Relaxed structures: P-62m Pt2Ge(10-10) on Fm-3m Cu(111)

4 cells of Pt2Ge(10-10) on 17 of Cu(111), with [1-210] along [2-31]; the film is strained by +0.9% and −2.5% in the plane and +1.5% along its normal. The learned potential PET-MAD placed the film on the substrate, for up to three pairs of terminations. DFT then relaxed up to 6 Å on each side of the interface, with the rest of the substrate held and the rest of the film rigid, and the same atoms of each slab alone.

The interface (102 Cu, 24 Ge and 48 Pt atoms), relaxed in r2SCAN+rVV10:
174
Lattice="-1.262 6.5574 0 -13.8817 -2.1858 0 0 0 35.84" pbc="T T F"
Cu -12.619 -1.462 6.807
Cu -10.095 -1.462 6.807
Cu -13.881 0.724 6.807
Cu -11.357 0.724 6.807
Cu -8.833 0.724 6.807
Cu -6.309 0.724 6.807
Cu -3.785 0.724 6.807
Cu -1.261 0.724 6.807
Cu -12.619 2.91 6.807
Cu -10.095 2.91 6.807
Cu -7.571 2.909 6.807
Cu -5.047 2.91 6.807
Cu -2.523 2.909 6.807
Cu -8.833 5.095 6.807
Cu -6.309 5.095 6.807
Cu -3.785 5.095 6.807
Cu -1.261 5.095 6.807
Cu -13.882 -0.734 8.835
Cu -11.358 -0.734 8.835
Cu -8.834 -0.734 8.835
Cu -6.31 -0.734 8.835
Cu -12.62 1.452 8.835
Cu -10.096 1.452 8.835
Cu -7.572 1.452 8.835
Cu -5.048 1.452 8.835
Cu -2.524 1.452 8.835
Cu -13.882 3.638 8.835
Cu -11.358 3.638 8.835
Cu -8.834 3.638 8.835
Cu -6.31 3.638 8.835
Cu -3.786 3.638 8.835
Cu -1.262 3.638 8.835
Cu -5.048 5.824 8.835
Cu -2.524 5.824 8.835
Cu -13.877 -2.184 10.867
Cu -12.615 0.002 10.867
Cu -10.091 0.002 10.867
Cu -7.567 0.002 10.867
Cu -5.043 0.002 10.867
Cu -2.519 0.002 10.867
Cu -13.877 2.188 10.867
Cu -11.353 2.188 10.867
Cu -8.829 2.188 10.867
Cu -6.305 2.188 10.867
Cu -3.781 2.188 10.867
Cu -1.257 2.188 10.867
Cu -12.615 4.374 10.867
Cu -10.091 4.374 10.867
Cu -7.567 4.374 10.867
Cu -5.043 4.374 10.867
Cu -2.519 4.374 10.867
Cu -12.614 -1.469 12.919
Cu -10.095 -1.441 12.9
Cu -13.872 0.72 12.937
Cu -11.357 0.736 12.914
Cu -6.301 0.745 12.94
Cu -3.786 0.734 12.933
Cu -1.261 0.722 12.914
Cu -8.833 0.761 12.906
Cu -12.602 2.905 12.911
Cu -10.091 2.936 12.902
Cu -7.57 2.93 12.914
Cu -5.05 2.915 12.937
Cu -2.512 2.918 12.94
Cu -8.833 5.136 12.919
Cu -6.329 5.104 12.929
Cu -3.801 5.088 12.895
Cu -1.236 5.075 12.906
Cu -8.863 -0.654 14.939
Cu -10.113 1.507 14.945
Cu -11.36 3.682 14.94
Cu -8.835 3.707 14.926
Cu -2.502 5.736 14.866
Cu -5.074 5.784 14.941
Cu -13.874 -0.774 14.966
Cu -11.355 -0.712 14.96
Cu -6.32 -0.686 15.03
Cu -2.509 1.435 14.987
Cu -12.614 1.451 14.996
Cu -7.573 1.494 14.97
Cu -5.031 1.46 15.036
Cu -13.833 3.589 14.961
Cu -6.328 3.629 15.004
Cu -3.775 3.603 14.99
Cu -1.21 3.589 15.043
Cu -2.452 -0.186 16.827
Cu -8.878 2.328 16.925
Cu -10.128 4.472 16.913
Cu -1.271 6.383 16.858
Cu -12.651 -0.003 16.996
Cu -7.695 0.087 17.027
Cu -10.16 0.181 17.044
Cu -11.407 2.298 16.985
Cu -5.025 4.229 17.032
Cu -2.489 4.21 17.025
Cu -12.659 4.446 17.041
Cu -4.952 -0.038 17.081
Cu -1.204 1.989 17.134
Cu -6.357 2.116 17.117
Cu -3.709 2.088 17.146
Cu -7.57 4.415 17.056
Cu -13.877 2.093 17.28
Pt -13.22 -1.415 19.068
Pt -9.842 -1.181 19.119
Pt -6.435 -0.377 19.129
Pt -3.068 0.455 19.119
Ge -9.025 4.006 19.128
Ge -2.283 5.53 19.146
Pt -11.78 1.057 19.192
Ge -12.549 3.411 19.241
Pt -8.653 1.5 19.272
Pt -5.117 2.494 19.308
Pt -1.832 3.103 19.314
Ge -5.612 4.884 19.287
Ge -13.67 0.349 20.886
Ge -6.751 1.362 21
Pt -14.233 2.794 20.955
Pt -10.665 3.217 20.982
Pt -7.276 3.812 20.962
Ge -10.192 0.749 21.133
Ge -3.298 1.996 21.13
Pt -3.757 4.485 21.085
Pt -11.636 -1.268 21.338
Pt -8.158 -0.747 21.323
Pt -1.202 0.48 21.278
Pt -4.703 -0.154 21.359
Pt -12.206 1.535 22.65
Pt -8.673 2.084 22.697
Pt -5.258 2.653 22.669
Pt -1.698 3.223 22.675
Ge -1.835 5.583 23.131
Ge -12.239 3.878 23.156
Ge -8.748 4.439 23.161
Ge -5.263 5.006 23.173
Pt -13.457 -0.819 23.458
Pt -9.985 -0.298 23.471
Pt -6.518 0.27 23.455
Pt -3.041 0.849 23.458
Pt -14.054 2.328 24.779
Pt -10.584 2.874 24.779
Pt -7.113 3.421 24.779
Pt -3.643 3.967 24.779
Ge -11.912 0.535 24.949
Ge -8.442 1.081 24.949
Ge -4.971 1.627 24.949
Ge -1.501 2.174 24.949
Pt -11.462 -1.772 25.373
Pt -7.991 -1.226 25.373
Pt -4.521 -0.679 25.373
Pt -1.05 -0.133 25.373
Pt -12.19 1.869 26.887
Pt -8.719 2.416 26.887
Pt -5.249 2.962 26.887
Pt -1.779 3.509 26.887
Ge -14.263 3.474 27.03
Ge -10.793 4.02 27.03
Ge -7.322 4.566 27.03
Ge -3.852 5.113 27.03
Pt -13.497 -0.644 27.315
Pt -10.026 -0.098 27.315
Pt -6.556 0.449 27.315
Pt -3.086 0.995 27.315
Pt -12.634 4.303 28.688
Pt -9.164 4.85 28.688
Pt -5.693 5.396 28.688
Pt -2.223 5.943 28.688
Pt -13.935 1.755 29.03
Pt -10.465 2.301 29.03
Pt -6.994 2.848 29.03
Pt -3.524 3.394 29.03
Ge -11.88 0.241 29.052
Ge -8.41 0.788 29.052
Ge -4.94 1.334 29.052
Ge -1.469 1.881 29.052

The strained slab of P-62m Pt2Ge(10-10) alone (24 Ge and 48 Pt atoms), relaxed in r2SCAN+rVV10:
72
Lattice="-1.262 6.5574 0 -13.8817 -2.1858 0 0 0 23.04" pbc="T T F"
Ge -12.59 3.672 6.54
Ge -9.125 4.224 6.542
Ge -5.651 4.767 6.541
Ge -2.185 5.317 6.542
Pt -13.367 -1.404 6.61
Pt -9.903 -0.855 6.611
Pt -6.428 -0.31 6.61
Pt -2.963 0.24 6.611
Pt -12.126 1.203 6.9
Pt -8.666 1.753 6.903
Pt -5.186 2.298 6.901
Pt -1.727 2.847 6.903
Pt -14.206 2.759 8.32
Pt -10.738 3.307 8.325
Pt -7.266 3.852 8.32
Pt -3.797 4.401 8.325
Ge -13.736 0.259 8.525
Ge -10.266 0.804 8.534
Ge -6.795 1.352 8.526
Ge -3.326 1.898 8.534
Pt -11.644 -1.324 8.797
Pt -8.173 -0.776 8.794
Pt -4.704 -0.232 8.797
Pt -1.232 0.318 8.793
Pt -12.203 1.565 10.139
Pt -8.73 2.113 10.14
Pt -5.263 2.659 10.14
Pt -1.79 3.207 10.14
Ge -11.931 3.925 10.557
Ge -8.46 4.473 10.555
Ge -4.989 5.019 10.557
Ge -1.517 5.567 10.554
Pt -13.448 -0.819 10.912
Pt -9.977 -0.274 10.913
Pt -6.507 0.273 10.912
Pt -3.036 0.82 10.913
Pt -14.021 2.235 12.229
Pt -10.55 2.781 12.229
Pt -7.08 3.328 12.229
Pt -3.609 3.874 12.229
Ge -11.879 0.442 12.399
Ge -8.408 0.988 12.399
Ge -4.938 1.534 12.399
Ge -1.468 2.081 12.399
Pt -12.69 4.692 12.824
Pt -9.22 5.239 12.824
Pt -5.749 5.785 12.824
Pt -2.279 6.332 12.824
Pt -12.156 1.777 14.338
Pt -8.686 2.323 14.338
Pt -5.216 2.869 14.338
Pt -1.745 3.416 14.338
Ge -14.23 3.381 14.48
Ge -10.759 3.927 14.48
Ge -7.289 4.474 14.48
Ge -3.818 5.02 14.48
Pt -13.463 -0.737 14.766
Pt -9.993 -0.191 14.766
Pt -6.522 0.356 14.766
Pt -3.052 0.902 14.766
Pt -12.601 4.21 16.139
Pt -9.13 4.757 16.139
Pt -5.66 5.303 16.139
Pt -2.189 5.85 16.139
Ge -11.847 0.148 16.503
Ge -8.376 0.695 16.503
Ge -4.906 1.241 16.503
Pt -13.902 1.662 16.481
Ge -1.436 1.788 16.503
Pt -10.431 2.208 16.481
Pt -6.961 2.755 16.481
Pt -3.49 3.301 16.481
